Relaxed crystal structures

Mg2V4O9 (C2/c), relaxed in r2SCAN+U:
{"group": "C2/c", "cell": {"a": 8.61, "b": 5.068, "c": 13.848, "beta": 91.03}, "sites": [["Mg", "8f", 0.1666, 0.0079, 0.4774], ["V", "8f", -0.0072, 0.5062, 0.8529], ["V", "8f", 0.1632, -0.008, 0.1819], ["O", "4e", 0, 0.1853, 0.25], ["O", "8f", -0.0162, 0.1695, 0.9126], ["O", "8f", 0.1532, 0.3188, 0.0875], ["O", "8f", 0.149, 0.3607, 0.7527], ["O", "8f", 0.1781, 0.3642, 0.4126]]}
